Relaxed structures from a DFT study of these cases:
- Mo(CO)6 adsorbed on a full inhibitor layer of butanethiol (bound by BuSH → C4H9S* + ½ H2; 5.9 per nm²) on bare Mo(110)
- the reaction Mo(CO)6 → Mo(CO)5* + CO* at a full inhibitor layer of butanethiol (bound by BuSH → C4H9S* + ½ H2; 5.9 per nm²) on bare Mo(110)
- the reaction [C4H9S]* + Mo(CO)6 → [C4H9S]Mo(CO)5* + CO at a full inhibitor layer of butanethiol (bound by BuSH → C4H9S* + ½ H2; 5.9 per nm²) on bare Mo(110)
- Mo(CO)6 adsorbed on a full inhibitor layer of butanethiol (bound by BuSH → C4H9S* + ½ H2; 5.9 per nm²), less one molecule per cell, on bare Mo(110)
- the reaction Mo(CO)6 → Mo(CO)5* + CO* at a full inhibitor layer of butanethiol (bound by BuSH → C4H9S* + ½ H2; 5.9 per nm²), less one molecule per cell, on bare Mo(110)
- the reaction [C4H9S]* + Mo(CO)6 → [C4H9S]Mo(CO)5* + CO at a full inhibitor layer of butanethiol (bound by BuSH → C4H9S* + ½ H2; 5.9 per nm²), less one molecule per cell, on bare Mo(110)

They can include metastable forms and reference structures, such as a clean host or a free molecule. Learned potentials proposed many of the starting structures, and made any amorphous part.

A slab (C42H81Mo89O6S9), relaxed in r2SCAN+rVV10 with the first 44 atoms held:
227
Lattice="12.9631 0 0 -6.1003 11.8623 0 0 0 32.5" pbc="T T F"
Mo 6.482 0 6
Mo 9.15 0.539 6
Mo 11.819 1.078 6
Mo 1.525 1.618 6
Mo 4.194 2.157 6
Mo 6.863 2.696 6
Mo 9.532 3.235 6
Mo -0.762 3.774 6
Mo 1.906 4.314 6
Mo 4.575 4.853 6
Mo 7.244 5.392 6
Mo -3.05 5.931 6
Mo -0.381 6.47 6
Mo 2.288 7.01 6
Mo 4.957 7.549 6
Mo 7.625 8.088 6
Mo -2.669 8.627 6
Mo 0 9.166 6
Mo 2.669 9.706 6
Mo 5.338 10.245 6
Mo -4.957 10.784 6
Mo -2.288 11.323 6
Mo 0 0 8.223
Mo 2.669 0.539 8.223
Mo 5.338 1.078 8.223
Mo 8.007 1.618 8.223
Mo 10.676 2.157 8.223
Mo 0.381 2.696 8.223
Mo 3.05 3.235 8.223
Mo 5.719 3.774 8.223
Mo 8.388 4.314 8.223
Mo -1.906 4.853 8.223
Mo 0.763 5.392 8.223
Mo 3.431 5.931 8.223
Mo 6.1 6.47 8.223
Mo 8.769 7.01 8.223
Mo -1.525 7.549 8.223
Mo 1.144 8.088 8.223
Mo 3.813 8.627 8.223
Mo 6.482 9.166 8.223
Mo -3.813 9.706 8.223
Mo -1.144 10.245 8.223
Mo 1.525 10.784 8.223
Mo 4.194 11.323 8.223
Mo 11.796 1.097 10.423
Mo 1.541 1.605 10.442
Mo 6.839 2.719 10.438
Mo 1.885 4.343 10.443
Mo -3.059 5.953 10.438
Mo 7.61 8.097 10.444
Mo -2.659 8.617 10.449
Mo 2.654 9.712 10.427
Mo 5.348 10.226 10.443
Mo -2.305 11.338 10.42
Mo 0.394 11.843 10.433
Mo 9.149 0.539 10.452
Mo 4.183 2.16 10.462
Mo 9.541 3.236 10.476
Mo -0.774 3.777 10.469
Mo 4.565 4.851 10.454
Mo 7.241 5.383 10.461
Mo -0.4 6.475 10.458
Mo 2.29 6.995 10.459
Mo 4.97 7.541 10.467
Mo 0.013 9.162 10.457
Mo -4.949 10.784 10.453
Mo 5.337 1.04 12.574
Mo 7.978 1.589 12.553
Mo 0.381 2.665 12.574
Mo 3.074 3.204 12.595
Mo 8.381 4.332 12.645
Mo -1.878 4.82 12.628
Mo 6.106 6.469 12.598
Mo 8.807 6.976 12.609
Mo 1.164 8.076 12.586
Mo 3.834 8.602 12.58
Mo -3.781 9.687 12.562
Mo -1.127 10.238 12.56
Mo 4.212 11.279 12.562
Mo 6.859 11.857 12.551
Mo 5.759 3.766 12.694
Mo 0.828 5.375 12.674
Mo 3.428 5.917 12.689
Mo -1.511 7.53 12.702
Mo 6.51 9.177 12.728
Mo 1.539 10.784 12.737
Mo 2.639 0.501 12.772
Mo 10.628 2.094 12.761
S 9.192 0.626 14.378
S 3.989 1.912 14.398
S -1.023 3.409 14.399
S 0.177 9.501 14.424
S -4.878 10.956 14.395
S 5.183 8 14.472
S -2.831 6.658 14.619
S 7.159 3.799 14.714
S 2.188 5.242 14.71
H 7.347 6.094 15.533
H 2.352 7.503 15.611
H -2.659 8.87 15.606
H 5.166 10.009 15.752
H 0.097 11.414 15.812
H 1.047 0.848 15.959
C 7.075 5.139 15.992
C 2.093 6.532 16.041
C -2.892 7.885 16.019
C 9.049 1.177 16.145
H 9.001 2.264 16.056
H 3.989 3.564 16.064
H -1.022 5.01 16.11
C 5.069 8.966 16.067
C 0.053 10.352 16.073
C -5.041 11.63 16.125
C 3.923 2.478 16.167
C -1.099 3.924 16.178
H 6.032 5.194 16.319
H 1.046 6.564 16.362
H -3.933 7.887 16.354
H 4.045 8.806 16.415
H -0.954 10.131 16.436
H 8.069 0.827 16.476
H 2.917 2.236 16.519
H 10.859 3.675 16.524
H 6.929 11.323 16.463
H 11.129 0.967 16.619
H 5.98 2.07 16.6
H 0.957 3.497 16.595
H 2.105 10.133 16.644
H 7.093 8.733 16.723
H -2.975 11.418 16.653
H 9.036 4.776 16.75
H 4.05 6.159 16.825
H -0.916 7.526 16.766
C 10.158 0.729 17.069
C 5.004 1.95 17.086
C -0.018 3.363 17.077
C 8.007 4.761 17.131
C -1.95 7.464 17.131
C 6.082 8.573 17.118
C 1.111 9.957 17.075
C -3.958 11.214 17.096
H -0.16 2.288 17.229
C 3.012 6.122 17.18
H 4.03 11.504 17.198
H 4.865 0.88 17.273
H 5.998 7.503 17.329
H 1.046 8.885 17.282
H -4.007 10.135 17.268
H 7.801 3.728 17.435
H 2.816 5.074 17.436
H -2.129 6.41 17.373
H 8.123 6.697 18.066
H 0.999 11.82 18.134
H 2.052 1.179 18.214
H 5.125 3.79 18.184
H 0.124 5.159 18.246
H 3.046 8.022 18.189
H -1.961 9.349 18.175
H 5.96 10.441 18.174
H 10.08 2.509 18.271
C 1.994 0.105 18.418
C 10.02 1.425 18.425
C 4.981 2.725 18.405
C -0.035 4.089 18.424
C 7.906 5.664 18.353
C 2.864 6.972 18.436
C -2.105 8.289 18.402
C 5.893 9.373 18.405
C 0.956 10.753 18.368
H 6.872 5.66 18.72
H 9.016 1.236 18.821
H 1.827 6.916 18.788
H -3.136 8.194 18.762
H 4.877 9.211 18.783
H -0.043 10.579 18.785
H -5.113 11.792 18.815
H 3.985 2.641 18.855
H -1.034 4.001 18.87
H 7.03 2.316 18.987
H 2.009 3.633 18.975
H 3.015 10.487 18.994
H 12.069 1.124 19.062
H 9.882 5.227 19.126
H 7.919 9.166 19.142
H -2.06 11.705 19.097
H 4.844 6.562 19.212
H -0.105 8 19.188
C 6.025 2.268 19.415
C 1.007 3.576 19.408
C 2.008 10.42 19.412
C 11.057 0.995 19.452
C 8.845 5.233 19.472
C -1.144 7.866 19.502
C 6.896 9.028 19.497
C -3.078 11.597 19.478
C 3.805 6.536 19.551
H 5.848 1.24 19.736
H 0.822 2.534 19.677
H 4.837 11.807 19.726
H 8.608 4.223 19.817
H -1.275 6.813 19.761
H 6.793 7.988 19.816
H 1.88 9.404 19.797
H -3.197 10.564 19.81
H 3.585 5.516 19.875
H 6.014 2.901 20.305
H 1.008 4.165 20.326
H 8.786 5.904 20.332
H 1.959 11.108 20.258
H 2.931 0.377 20.357
H 10.976 1.587 20.367
H 3.728 7.189 20.424
H -1.295 8.454 20.411
H 6.758 9.662 20.375
O 1.027 6.518 21.502
O -0.439 10.845 21.713
O 4.114 9.851 21.835
C 1.195 7.414 22.192
C 0.27 10.186 22.323
C 3.167 9.555 22.403
Mo 1.498 8.996 23.464
C 2.688 7.8 24.635
C -0.141 8.411 24.556
C 1.806 10.565 24.756
O -1.05 8.082 25.162
O 3.345 7.131 25.287
O 1.979 11.436 25.473

A slab (C42H81Mo89O6S9), relaxed in r2SCAN+rVV10 with the first 44 atoms held:
227
Lattice="12.9631 0 0 -6.1003 11.8623 0 0 0 32.5" pbc="T T F"
Mo 6.482 0 6
Mo 9.15 0.539 6
Mo 11.819 1.078 6
Mo 1.525 1.618 6
Mo 4.194 2.157 6
Mo 6.863 2.696 6
Mo 9.532 3.235 6
Mo -0.762 3.774 6
Mo 1.906 4.314 6
Mo 4.575 4.853 6
Mo 7.244 5.392 6
Mo -3.05 5.931 6
Mo -0.381 6.47 6
Mo 2.288 7.01 6
Mo 4.957 7.549 6
Mo 7.625 8.088 6
Mo -2.669 8.627 6
Mo 0 9.166 6
Mo 2.669 9.706 6
Mo 5.338 10.245 6
Mo -4.957 10.784 6
Mo -2.288 11.323 6
Mo 0 0 8.223
Mo 2.669 0.539 8.223
Mo 5.338 1.078 8.223
Mo 8.007 1.618 8.223
Mo 10.676 2.157 8.223
Mo 0.381 2.696 8.223
Mo 3.05 3.235 8.223
Mo 5.719 3.774 8.223
Mo 8.388 4.314 8.223
Mo -1.906 4.853 8.223
Mo 0.763 5.392 8.223
Mo 3.431 5.931 8.223
Mo 6.1 6.47 8.223
Mo 8.769 7.01 8.223
Mo -1.525 7.549 8.223
Mo 1.144 8.088 8.223
Mo 3.813 8.627 8.223
Mo 6.482 9.166 8.223
Mo -3.813 9.706 8.223
Mo -1.144 10.245 8.223
Mo 1.525 10.784 8.223
Mo 4.194 11.323 8.223
Mo 9.148 0.543 10.446
Mo 11.796 1.099 10.423
Mo 1.544 1.606 10.446
Mo 6.837 2.719 10.432
Mo 1.886 4.345 10.446
Mo 9.9 5.94 10.443
Mo 7.614 8.093 10.45
Mo -2.655 8.619 10.439
Mo 2.654 9.716 10.425
Mo 5.353 10.222 10.437
Mo -4.951 10.786 10.449
Mo -2.304 11.335 10.424
Mo 0.392 11.846 10.435
Mo 4.18 2.162 10.467
Mo 9.551 3.244 10.497
Mo -0.765 3.767 10.463
Mo 4.557 4.857 10.452
Mo 7.241 5.377 10.452
Mo -0.415 6.465 10.475
Mo 2.287 7 10.458
Mo 4.968 7.543 10.467
Mo 0.016 9.17 10.457
Mo 6.852 11.859 12.54
Mo 5.332 1.042 12.576
Mo 7.966 1.597 12.556
Mo 0.371 2.677 12.57
Mo 3.083 3.205 12.609
Mo 6.108 6.467 12.602
Mo 8.769 6.982 12.591
Mo -1.515 7.53 12.628
Mo 1.155 8.085 12.594
Mo 3.837 8.609 12.575
Mo -3.763 9.683 12.561
Mo -1.127 10.236 12.579
Mo 4.217 11.279 12.557
Mo 10.617 2.093 12.749
Mo 5.76 3.774 12.678
Mo 8.358 4.323 12.656
Mo 0.832 5.392 12.667
Mo 3.428 5.92 12.7
Mo 6.512 9.184 12.739
Mo 1.555 10.799 12.728
Mo 2.619 0.496 12.768
Mo -1.899 4.847 12.753
S 9.176 0.588 14.363
S 3.932 1.847 14.402
S -1.014 3.334 14.423
S 5.186 7.945 14.445
S 0.252 9.569 14.423
S -4.918 10.874 14.357
S -2.799 6.415 14.516
S 7.139 3.696 14.704
S 2.172 5.204 14.704
H 2.355 7.449 15.63
H -2.193 8.47 15.599
H 7.349 5.93 15.677
H -0.9 7.268 15.75
H 5.193 9.86 15.841
C -1.976 7.43 15.862
H 0.224 11.453 15.854
H 9.125 2.228 16.048
H 1.006 0.631 16.059
C 9.106 1.141 16.134
H 3.818 3.42 16.143
H -0.85 4.995 16.088
C 7.016 4.961 16.056
C 2.087 6.477 16.052
C 5.1 8.801 16.099
C 0.167 10.386 16.085
C -5.042 11.403 16.132
C 3.808 2.329 16.191
C -1.036 3.924 16.182
H 5.955 5.029 16.318
H 1.041 6.52 16.377
H 8.114 0.853 16.491
H 2.815 2.016 16.52
H 10.904 3.778 16.536
H 4.081 8.626 16.453
H -0.837 10.169 16.459
H 6.955 11.036 16.485
H 11.181 0.822 16.557
H 5.88 1.991 16.62
H 0.983 3.401 16.631
H 2.221 10.123 16.635
H -2.95 11.222 16.552
H 7.135 8.49 16.707
H 4.032 6.061 16.848
H 8.911 4.504 16.924
C 10.21 0.626 17.029
C -3.904 10.956 17.023
C 4.908 1.811 17.095
C -0.006 3.291 17.09
C 6.125 8.357 17.118
H -3.91 9.864 17.124
C 1.228 9.943 17.065
H 4.033 11.403 17.149
H 4.815 0.73 17.234
H -0.194 2.219 17.2
C 7.856 4.469 17.223
C 2.99 6.049 17.194
H 1.15 8.866 17.232
C -2.457 7.094 17.258
H -3.519 7.349 17.349
H 6.011 7.288 17.317
H 7.629 3.413 17.408
H -2.379 6.018 17.443
H 2.768 5.006 17.453
H -1.75 8.926 18.136
H 10.24 2.395 18.244
H -0.585 7.619 18.179
H 3.079 7.947 18.199
H 6.051 10.215 18.196
H 1.132 11.766 18.189
H 2.118 0.846 18.252
H 4.959 3.601 18.276
H 0.146 5.042 18.334
H 7.881 6.302 18.348
C -1.65 7.85 18.313
C 10.137 1.315 18.393
C 4.847 2.523 18.447
C 2.846 6.907 18.444
C 5.975 9.146 18.419
C 1.078 10.692 18.385
C -4.023 11.623 18.394
C -0.02 3.965 18.464
C 7.673 5.244 18.521
H 9.136 1.169 18.815
H 6.623 5.185 18.832
H 1.798 6.9 18.764
H 4.965 8.996 18.816
H 0.073 10.513 18.784
H -5.014 11.411 18.809
H 3.85 2.388 18.88
H -1.017 3.864 18.909
H 12.186 0.897 18.96
H 6.896 2.112 19.028
H 2.028 3.523 18.997
H 3.124 10.367 19.027
H -1.956 11.348 18.987
H 8.012 8.861 19.094
H 9.62 4.766 19.337
H 4.787 6.44 19.281
C 11.182 0.83 19.387
C 5.89 2.05 19.45
C 1.026 3.399 19.414
C 2.111 10.311 19.432
C -2.958 11.2 19.393
C 6.995 8.776 19.485
H 0.869 2.333 19.586
C 8.57 4.721 19.635
C 3.737 6.439 19.585
H 5.718 1.013 19.745
C -2.066 7.516 19.739
H -3.056 10.146 19.66
H 4.912 11.651 19.67
H 6.856 7.749 19.829
H 1.956 9.289 19.788
H 8.34 3.68 19.871
H 3.48 5.422 19.893
H -3.139 7.66 19.883
H -1.837 6.476 19.98
H 11.169 1.429 20.3
H 2.066 10.979 20.295
H -3.027 11.781 20.316
H 5.872 2.661 20.355
H 1.002 3.903 20.38
H 6.916 9.432 20.356
H 3.649 7.086 20.461
H -1.545 8.148 20.462
H 8.462 5.305 20.551
O 0.771 6.378 21.101
O -0.463 10.702 21.594
C 0.938 7.182 21.898
O 3.982 9.518 22.056
C 0.151 9.959 22.212
C 2.98 9.199 22.505
Mo 1.199 8.607 23.345
C -0.57 8.004 24.201
C 2.226 7.237 24.484
O -1.556 7.665 24.666
C 1.434 10.02 24.824
O 2.792 6.471 25.114
O 1.565 10.81 25.638

A slab (C42H81Mo89O6S9), relaxed in r2SCAN+rVV10 with the first 44 atoms held:
227
Lattice="12.9631 0 0 -6.1003 11.8623 0 0 0 32.5" pbc="T T F"
Mo 6.482 0 6
Mo 9.15 0.539 6
Mo 11.819 1.078 6
Mo 1.525 1.618 6
Mo 4.194 2.157 6
Mo 6.863 2.696 6
Mo 9.532 3.235 6
Mo -0.762 3.774 6
Mo 1.906 4.314 6
Mo 4.575 4.853 6
Mo 7.244 5.392 6
Mo -3.05 5.931 6
Mo -0.381 6.47 6
Mo 2.288 7.01 6
Mo 4.957 7.549 6
Mo 7.625 8.088 6
Mo -2.669 8.627 6
Mo 0 9.166 6
Mo 2.669 9.706 6
Mo 5.338 10.245 6
Mo -4.957 10.784 6
Mo -2.288 11.323 6
Mo 0 0 8.223
Mo 2.669 0.539 8.223
Mo 5.338 1.078 8.223
Mo 8.007 1.618 8.223
Mo 10.676 2.157 8.223
Mo 0.381 2.696 8.223
Mo 3.05 3.235 8.223
Mo 5.719 3.774 8.223
Mo 8.388 4.314 8.223
Mo -1.906 4.853 8.223
Mo 0.763 5.392 8.223
Mo 3.431 5.931 8.223
Mo 6.1 6.47 8.223
Mo 8.769 7.01 8.223
Mo -1.525 7.549 8.223
Mo 1.144 8.088 8.223
Mo 3.813 8.627 8.223
Mo 6.482 9.166 8.223
Mo -3.813 9.706 8.223
Mo -1.144 10.245 8.223
Mo 1.525 10.784 8.223
Mo 4.194 11.323 8.223
Mo 9.148 0.541 10.443
Mo 11.808 1.108 10.424
Mo 6.831 2.71 10.412
Mo 1.922 4.304 10.431
Mo 4.531 4.866 10.407
Mo -0.39 6.442 10.376
Mo 4.995 7.548 10.428
Mo -2.682 8.64 10.371
Mo 2.661 9.724 10.413
Mo 5.346 10.218 10.447
Mo -4.968 10.792 10.439
Mo 1.555 1.621 10.477
Mo 4.174 2.132 10.481
Mo 9.549 3.257 10.542
Mo -0.764 3.765 10.498
Mo 7.269 5.388 10.459
Mo 9.896 5.925 10.477
Mo 2.289 7.021 10.469
Mo 7.632 8.119 10.456
Mo 0.02 9.178 10.458
Mo -2.275 11.337 10.524
Mo 0.371 11.859 10.51
Mo 5.687 3.783 12.499
Mo 6.102 6.483 12.549
Mo 4.237 11.307 12.548
Mo 6.869 11.845 12.54
Mo 8.071 1.607 12.597
Mo 0.344 2.682 12.599
Mo 0.809 5.422 12.632
Mo 3.487 5.946 12.597
Mo 8.857 6.972 12.621
Mo -1.465 7.562 12.552
Mo 1.121 8.074 12.577
Mo 2.583 0.533 12.741
Mo 3.785 8.651 12.682
Mo 6.521 9.187 12.734
Mo -3.721 9.604 12.706
Mo -1.173 10.193 12.674
Mo 1.53 10.765 12.737
Mo 5.45 1.067 12.762
Mo 10.656 2.093 12.757
Mo 3.048 3.218 12.754
Mo 8.232 4.262 12.776
Mo -1.833 4.898 12.853
C -0.436 6.516 14.019
C -2.372 8.597 14.133
C 2.411 9.071 14.158
S 9.392 0.626 14.4
S 2.331 4.948 14.449
S 5.269 7.869 14.414
S -5.104 10.661 14.374
S 6.713 2.945 14.463
S -1.098 3.247 14.483
S 9.249 5.569 14.514
S -0.17 11.31 14.529
S 3.275 1.771 14.726
O -0.316 6.512 15.267
O 2.074 9.111 15.314
O -2.302 8.489 15.387
H 1.132 1.377 15.792
H 4.912 3.82 15.782
H 3.807 6.047 15.943
H 7.469 6.348 15.878
H 1.675 3.025 16.005
C 5.985 3.777 15.979
H 6.392 4.787 15.953
C 2.746 5.818 16.043
H 2.152 6.734 16.006
H 8.916 7.356 16.013
H 4.807 9.504 16.048
H 4.341 0.073 16.107
C 1.991 1.986 16.063
H 10.212 3.654 16.082
C 8.544 6.331 16.057
C 4.795 8.415 16.112
H 7.958 0.931 16.214
C 9.044 0.867 16.205
C -1.665 3.653 16.184
H 3.747 8.144 16.203
H 6.49 10.133 16.2
H -1.469 10.188 16.189
C 7.427 10.681 16.176
C -0.991 11.165 16.174
H -1.329 4.683 16.32
H 9.445 1.852 16.438
H -5.774 11.727 16.377
H 3.01 10.695 16.914
Mo -0.996 7.558 16.983
H 11.661 1.715 17.079
H -4.446 9.063 17.099
H -3.578 10.57 17.105
H 4.528 11.579 17.12
H 5.779 2.083 17.242
H 3.037 4.073 17.239
H 6.634 8.164 17.226
C -4.575 10.14 17.216
C 3.436 11.668 17.174
H 6.541 0.444 17.278
C -1.191 2.781 17.316
H 7.379 2.802 17.293
C 6.31 3.036 17.254
C 2.481 5.01 17.295
C 8.944 5.653 17.346
H 5.56 6.779 17.265
C 5.582 7.876 17.277
H 2.809 0.561 17.444
C 2.61 1.632 17.408
H 8.577 4.621 17.372
H 1.418 4.767 17.355
H 10.036 5.601 17.402
H 0.664 10.585 17.4
C -0.09 11.364 17.367
H 3.594 2.111 17.476
H -0.132 2.965 17.478
C 0.586 8.302 17.673
O 1.567 8.72 18.171
C -0.488 6.253 18.26
H 9.932 2.919 18.415
H 3.973 6.06 18.384
C 5.922 3.805 18.508
H 4.849 4.005 18.487
H 6.415 4.78 18.503
C 2.926 5.788 18.531
H 8.825 7.446 18.496
H 3.858 8.207 18.502
C 4.926 8.414 18.547
H 4.995 9.502 18.519
H -1.719 10.623 18.541
C 9.105 0.216 18.59
H 8.021 0.308 18.601
H 0.816 1.546 18.596
C 1.797 2.017 18.642
H 1.606 3.09 18.647
C 10.992 3.132 18.583
C 8.458 6.421 18.57
H 7.37 6.483 18.561
H 2.369 6.721 18.576
H 6.753 10.095 18.595
C -5.193 10.487 18.577
C -0.934 11.375 18.645
H -5.304 11.572 18.624
H 4.652 0.474 18.716
H -1.914 4.203 18.748
C -1.714 8.205 18.661
H 9.488 1.211 18.796
O -0.206 5.544 19.153
H 3.018 10.153 19.595
H 11.616 1.352 19.68
C 3.424 11.155 19.723
H 5.742 2.106 19.844
C 11.497 2.428 19.833
H 7.351 2.817 19.807
C 6.283 3.052 19.78
O -1.971 8.421 19.781
C -4.461 10.013 19.821
H 4.512 11.084 19.807
C 2.476 1.625 19.946
H 3.404 4.174 19.922
C 2.798 5.079 19.873
C 8.929 5.813 19.882
H 5.416 6.805 19.922
C 5.496 7.894 19.857
H -4.412 8.928 19.886
H 0.379 10.171 19.882
H -3.434 10.367 19.856
C -0.178 11.106 19.939
H 2.595 0.546 20.028
H 3.47 2.07 20.026
H 8.605 4.773 19.974
H -2.947 5.841 19.962
H 6.547 8.155 19.98
H -0.499 2.836 20.133
H 1.765 4.813 20.09
H 6.628 0.043 20.175
H 10.806 2.57 20.667
H 6.046 3.636 20.671
H 3.14 5.744 20.669
H 8.524 6.366 20.733
H 4.947 8.314 20.702
H -4.976 10.378 20.713
H 3.053 11.548 20.673
H 1.895 1.967 20.804
H -0.877 11.025 20.774

A slab (C38H72Mo89O6S8), relaxed in r2SCAN+rVV10 with the first 44 atoms held:
213
Lattice="12.9631 0 0 -6.1003 11.8623 0 0 0 32.5" pbc="T T F"
Mo 6.482 0 6
Mo 9.15 0.539 6
Mo 11.819 1.078 6
Mo 1.525 1.618 6
Mo 4.194 2.157 6
Mo 6.863 2.696 6
Mo 9.532 3.235 6
Mo -0.762 3.774 6
Mo 1.906 4.314 6
Mo 4.575 4.853 6
Mo 7.244 5.392 6
Mo -3.05 5.931 6
Mo -0.381 6.47 6
Mo 2.288 7.01 6
Mo 4.957 7.549 6
Mo 7.625 8.088 6
Mo -2.669 8.627 6
Mo 0 9.166 6
Mo 2.669 9.706 6
Mo 5.338 10.245 6
Mo -4.957 10.784 6
Mo -2.288 11.323 6
Mo 0 0 8.223
Mo 2.669 0.539 8.223
Mo 5.338 1.078 8.223
Mo 8.007 1.618 8.223
Mo 10.676 2.157 8.223
Mo 0.381 2.696 8.223
Mo 3.05 3.235 8.223
Mo 5.719 3.774 8.223
Mo 8.388 4.314 8.223
Mo -1.906 4.853 8.223
Mo 0.763 5.392 8.223
Mo 3.431 5.931 8.223
Mo 6.1 6.47 8.223
Mo 8.769 7.01 8.223
Mo -1.525 7.549 8.223
Mo 1.144 8.088 8.223
Mo 3.813 8.627 8.223
Mo 6.482 9.166 8.223
Mo -3.813 9.706 8.223
Mo -1.144 10.245 8.223
Mo 1.525 10.784 8.223
Mo 4.194 11.323 8.223
Mo 11.798 1.093 10.437
Mo 6.838 2.72 10.442
Mo 1.883 4.343 10.431
Mo 7.259 5.364 10.43
Mo 2.312 7 10.434
Mo 7.608 8.095 10.444
Mo -2.656 8.613 10.446
Mo 0.008 9.169 10.449
Mo 2.648 9.719 10.434
Mo 5.359 10.22 10.429
Mo -2.311 11.344 10.421
Mo 0.395 11.845 10.432
Mo 9.136 0.537 10.451
Mo 1.543 1.611 10.45
Mo 4.185 2.167 10.457
Mo 9.552 3.236 10.495
Mo -0.774 3.756 10.467
Mo 4.551 4.858 10.466
Mo -3.044 5.942 10.457
Mo -0.393 6.463 10.497
Mo 4.975 7.55 10.453
Mo -4.955 10.781 10.459
Mo 5.314 1.052 12.561
Mo 7.974 1.597 12.572
Mo 0.396 2.723 12.589
Mo 3.045 3.267 12.629
Mo 8.365 4.311 12.647
Mo 0.843 5.426 12.589
Mo 6.121 6.456 12.583
Mo 8.762 6.987 12.586
Mo 1.179 8.057 12.603
Mo 3.821 8.637 12.56
Mo -3.802 9.692 12.566
Mo -1.154 10.269 12.551
Mo 4.218 11.272 12.568
Mo 6.839 11.848 12.556
Mo 10.633 2.088 12.719
Mo 5.753 3.769 12.712
Mo 3.426 5.91 12.654
Mo -1.479 7.577 12.729
Mo 2.635 0.516 12.758
Mo -1.908 4.85 12.767
Mo 6.507 9.172 12.757
Mo 1.518 10.773 12.766
S 9.048 0.384 14.353
S 4.006 1.95 14.371
S -1.026 3.241 14.42
S -2.809 6.475 14.447
S 5.11 7.719 14.353
S 0.087 9.321 14.35
S -4.859 10.954 14.38
S 7.212 3.608 14.68
H 7.458 5.8 15.738
H -2.608 8.217 16.038
H 1.42 0.737 16.08
C 7.253 4.795 16.115
C 9.052 0.536 16.203
H 11.903 1.738 16.237
C 4.133 2.376 16.177
C -1.007 2.829 16.22
H 4.31 3.455 16.17
C -2.7 7.137 16.169
C 5.057 7.622 16.201
C 0.122 9.642 16.174
H 0.122 10.733 16.247
C -4.778 11.513 16.156
H 6.153 1.696 16.328
H 1.121 3.011 16.345
H 7.168 8.003 16.344
H 2.224 9.324 16.32
H 4.992 11.755 16.341
H 9.159 1.609 16.373
H 5.009 6.554 16.416
H -0.618 6.724 16.447
H -2.714 10.991 16.362
H 8.055 0.236 16.533
H 4.108 8.074 16.496
H 3.145 2.193 16.603
H 9.29 4.385 16.574
H 6.259 4.777 16.572
H 9.292 6.923 16.624
H -0.824 9.271 16.572
H -5.753 11.277 16.589
H 11.041 3.23 16.662
H 1.272 7.936 16.797
H 6.162 9.363 16.805
C 5.229 1.63 16.912
C 0.243 3.319 16.924
H 0.268 4.413 16.943
C 6.248 8.274 16.878
C 1.319 9.029 16.862
H 3.843 10.546 16.852
C -3.645 10.884 16.934
C 4.053 11.62 16.892
H 4.971 0.569 16.988
H -1.687 5.454 17.007
C -1.566 6.54 16.968
H -3.828 9.81 17.035
C 8.316 4.268 17.064
H 8.163 3.189 17.173
H 2.859 0.712 18.199
H 5.697 3.278 18.201
C 10.313 0.222 18.34
H 10.495 1.303 18.339
H 0.342 1.664 18.286
C 5.45 2.217 18.307
C 0.314 2.757 18.342
C 6.347 7.836 18.338
H -1.401 8.19 18.333
C 1.398 9.48 18.319
H 1.492 10.571 18.344
C -3.487 11.515 18.317
H 8.522 5.95 18.409
H 6.41 6.744 18.362
C -1.515 7.103 18.384
H 7.492 1.534 18.547
C 8.361 4.87 18.462
O 4.003 5.4 18.483
H 2.447 3.035 18.612
H 8.471 8.198 18.568
H 3.502 9.07 18.597
H -1.474 10.778 18.634
H 6.284 11.508 18.564
H 0.565 6.595 18.71
H 10.422 4.305 18.793
H 0.455 9.248 18.825
H -4.447 11.49 18.844
H 9.368 0.076 18.875
H 4.513 2.178 18.874
H -0.609 3.005 18.881
H 7.389 4.731 18.949
H -2.476 6.927 18.881
H 5.419 8.091 18.861
C 6.547 1.516 19.095
C 1.513 3.26 19.13
H 2.45 7.765 19.131
C 7.534 8.432 19.079
C 2.551 8.852 19.084
H 7.459 9.518 19.142
C 5.335 11.383 19.088
C -0.397 6.503 19.221
H 5.148 10.313 19.182
C -2.427 10.83 19.167
H 6.292 0.472 19.288
C 9.457 4.226 19.301
H 1.468 4.342 19.259
H -0.573 5.44 19.404
H -2.725 9.807 19.412
H 9.254 3.163 19.457
C 4.16 5.398 19.617
H 6.715 1.999 20.061
H 1.557 2.801 20.121
H 7.607 8.043 20.098
H 2.606 9.231 20.105
H -2.258 11.365 20.104
H 5.457 11.786 20.096
H -0.312 6.994 20.191
H 9.557 4.696 20.279
O 4.111 2.195 21.624
C 4.196 3.336 21.638
C 6.4 5.268 21.638
O 7.541 5.25 21.717
Mo 4.352 5.385 21.661
C 4.584 7.426 21.664
O 4.767 8.555 21.669
C 2.312 5.548 21.851
O 1.182 5.627 22.001
C 4.467 5.362 23.712
O 4.527 5.349 24.853
